Relaxed point defects in CoAl5 (I4/mcm)

Each is one defect in a periodic cell, named by the atoms that it adds and removes. Nearby atoms may have rearranged, and its site needn't be the most stable one. Unless it was free, the lattice is the bulk crystal's, which may come from another functional.

One interstitial C atom (Al60CCo12), relaxed in r2SCAN with the lattice free:
73
Lattice="6.2248 6.2248 0 6.2262 -6.2262 0 -15.5655 15.5655 -14.2394" pbc="T T T"
Al -5.243 14.598 -12.867
Al -7.199 16.554 -12.867
Al -10.307 17.717 -12.853
Al -8.362 19.662 -12.853
Al -7.221 10.351 -12.844
Al -10.277 11.521 -12.789
Al -8.391 13.407 -12.789
Al -11.447 14.577 -12.844
Co -9.342 9.365 -11.873
Co -12.433 12.456 -11.873
Co -6.234 12.472 -11.873
Co -9.325 15.563 -11.873
Al -7.19 8.381 -10.876
Al -5.251 10.32 -10.876
Al -2.131 11.486 -10.886
Al -4.086 13.44 -10.886
Al -7.189 14.608 -10.872
Al -5.253 16.544 -10.872
Al -4.086 7.216 -10.819
Al -8.356 11.486 -10.819
Al -6.226 6.235 -9.494
Al -9.336 9.345 -9.494
Al -3.105 9.356 -9.494
Al -6.215 12.466 -9.494
Al -2.132 5.262 -8.104
Al -4.083 7.213 -8.104
Al -7.203 8.369 -8.114
Al -0.974 8.371 -8.12
Al -5.239 10.333 -8.114
Al 0.984 10.329 -8.12
Al -2.134 11.489 -8.11
Al -4.082 13.437 -8.11
Co -3.113 3.119 -7.123
Co -6.227 6.232 -7.123
Co 0.011 6.243 -7.123
Co -3.102 9.357 -7.123
Al 0.981 2.149 -6.142
Al -0.97 4.1 -6.142
Al -4.09 5.256 -6.133
Al 2.139 5.258 -6.127
Al -2.126 7.22 -6.133
Al 4.097 7.216 -6.127
Al 0.979 8.376 -6.137
Al -0.969 10.324 -6.137
Al 0.003 0.006 -4.753
Al -3.113 3.122 -4.753
Al 3.124 3.127 -4.753
Al 0.008 6.243 -4.753
Al 2.149 -0.958 -3.37
Al 4.088 0.981 -3.37
Al 0.984 2.146 -3.428
Al 7.208 2.146 -3.361
Al -0.973 4.103 -3.428
Al 5.254 4.101 -3.361
Al 2.15 5.269 -3.375
Al 4.086 7.205 -3.375
Co 3.133 -3.11 -2.373
Co -0.003 0.025 -2.373
Co 6.24 -0.003 -2.373
Co 3.105 3.133 -2.373
Al -0.937 2.182 -1.458
Al 0.948 4.067 -1.458
Al 4.119 -0.989 -1.403
Al 2.119 1.011 -1.403
Al 8.366 0.989 -1.38
Al 5.258 2.151 -1.394
Al 7.204 4.096 -1.394
Al 4.096 5.259 -1.38
Al 3.102 -3.064 -0.004
C 6.232 -3.102 -0.004
Al 0.043 -0.005 -0.004
Al 6.195 0.028 -0.004
Al 3.135 3.087 -0.004
